Relaxed structures: Fm-3m Ca(110) on Cmce CoGe2(201)

4 cells of Ca(110) on 2 of CoGe2(201), with [001] along [010]; the film is strained by +0.5% and −1.4% in the plane and +0.0% along its normal. The learned potential PET-MAD placed the film on the substrate, for up to three pairs of terminations. DFT then relaxed up to 6 Å on each side of the interface, with the rest of the substrate held and the rest of the film rigid, and the same atoms of each slab alone.

The interface (Ca24Co24Ge48), relaxed in r2SCAN+rVV10:
96
Lattice="5.5821 0 0 0 15.5002 0 0 0 34.56" pbc="T T F"
Ge 1.524 4.345 6.668
Ge 4.315 12.095 6.668
Ge 1.392 0.558 6.938
Ge 4.188 0.599 6.895
Ge 1.397 8.349 6.895
Ge 4.183 8.308 6.938
Co 0.046 2.552 6.996
Co 2.838 10.303 6.996
Ge 4.478 4.684 7.144
Co 2.773 6.339 7.096
Ge 1.687 12.434 7.144
Co 5.564 14.089 7.096
Ge 0.822 6.121 8.46
Ge 3.613 13.871 8.46
Ge 1.428 2.552 8.882
Ge 4.181 2.551 8.853
Co 2.778 4.533 8.888
Ge 1.39 10.301 8.853
Ge 4.219 10.302 8.882
Co 5.569 12.283 8.888
Co 2.792 0.571 9.001
Co 0.001 8.321 9.001
Ge 3.664 6.81 9.207
Ge 0.873 14.56 9.207
Ge 4.705 0.32 10.47
Ge 1.915 8.07 10.47
Ge 1.37 4.576 10.82
Ge 4.173 4.565 10.813
Co 5.575 6.546 10.764
Ge 1.382 12.315 10.813
Ge 4.161 12.326 10.82
Co 2.784 14.296 10.764
Co 5.574 2.58 10.855
Co 2.783 10.331 10.855
Ge 1.907 1.076 11.181
Ge 4.698 8.827 11.181
Ge 0.876 10.108 12.367
Ge 3.673 2.31 12.457
Co 5.579 0.844 12.709
Ge 1.435 6.538 12.739
Co 2.795 8.572 12.674
Ge 1.396 14.322 12.722
Ge 4.208 14.333 12.724
Ge 4.21 6.554 12.752
Co 0.009 12.332 12.813
Co 2.82 4.568 12.893
Ge 0.886 3.087 13.135
Ge 3.652 10.846 13.087
Ge 4.726 4.35 14.413
Ge 1.892 12.055 14.352
Ge 1.259 8.63 14.529
Ge 4.196 8.589 14.616
Co 5.51 10.628 14.644
Co 2.784 14.301 14.643
Ge 1.395 0.807 14.673
Co 2.787 2.805 14.712
Co 0.069 6.58 14.741
Ge 4.202 0.741 14.76
Ge 4.747 12.913 15.078
Ge 1.958 5.088 15.18
Co 2.611 8.493 16.333
Ge 1.03 14.112 16.296
Ge 3.915 6.554 16.394
Co 2.926 12.536 16.469
Co 0.051 4.826 16.644
Ge 1.341 10.608 16.624
Co 0.036 0.772 16.723
Ge 1.294 2.761 16.66
Ge 4.254 2.84 16.654
Ge 4.146 10.457 16.697
Ge 0.846 7.051 17.041
Ca 2.87 0.459 17.612
Ge 4.635 13.485 17.885
Ca 2.613 4.832 18.279
Ca 2.421 8.892 18.8
Ca 1.954 12.741 18.842
Ca 5.477 2.849 19.361
Ca 5.293 6.738 19.878
Ca 5.026 10.949 19.907
Ca 5.194 14.852 20.361
Ca 2.487 1.382 22.033
Ca 2.49 5.206 22.128
Ca 2.433 9.08 22.27
Ca 2.458 12.923 22.336
Ca 5.266 3.294 24.117
Ca 5.266 7.169 24.117
Ca 5.266 11.044 24.117
Ca 5.266 14.919 24.117
Ca 2.474 1.352 26.048
Ca 2.474 5.227 26.048
Ca 2.474 9.102 26.048
Ca 2.474 12.978 26.048
Ca 5.266 3.288 27.939
Ca 5.266 7.163 27.939
Ca 5.266 11.038 27.939
Ca 5.266 14.913 27.939

The strained slab of Fm-3m Ca(110) alone (Ca24), relaxed in r2SCAN+rVV10:
24
Lattice="5.5821 0 0 0 15.5002 0 0 0 23.04" pbc="T T F"
Ca 2.434 1.449 6.728
Ca 2.434 5.326 6.732
Ca 2.434 9.201 6.727
Ca 2.435 13.075 6.724
Ca 5.224 3.385 8.604
Ca 5.225 7.26 8.605
Ca 5.224 11.136 8.604
Ca 5.224 15.011 8.602
Ca 2.432 1.443 10.519
Ca 2.432 5.317 10.522
Ca 2.433 9.191 10.521
Ca 2.432 13.068 10.518
Ca 5.223 3.373 12.494
Ca 5.223 7.248 12.494
Ca 5.223 11.123 12.494
Ca 5.223 14.998 12.494
Ca 2.431 1.432 14.425
Ca 2.431 5.307 14.425
Ca 2.431 9.182 14.425
Ca 2.431 13.057 14.425
Ca 5.223 3.367 16.316
Ca 5.223 7.242 16.316
Ca 5.223 11.117 16.316
Ca 5.223 14.992 16.316
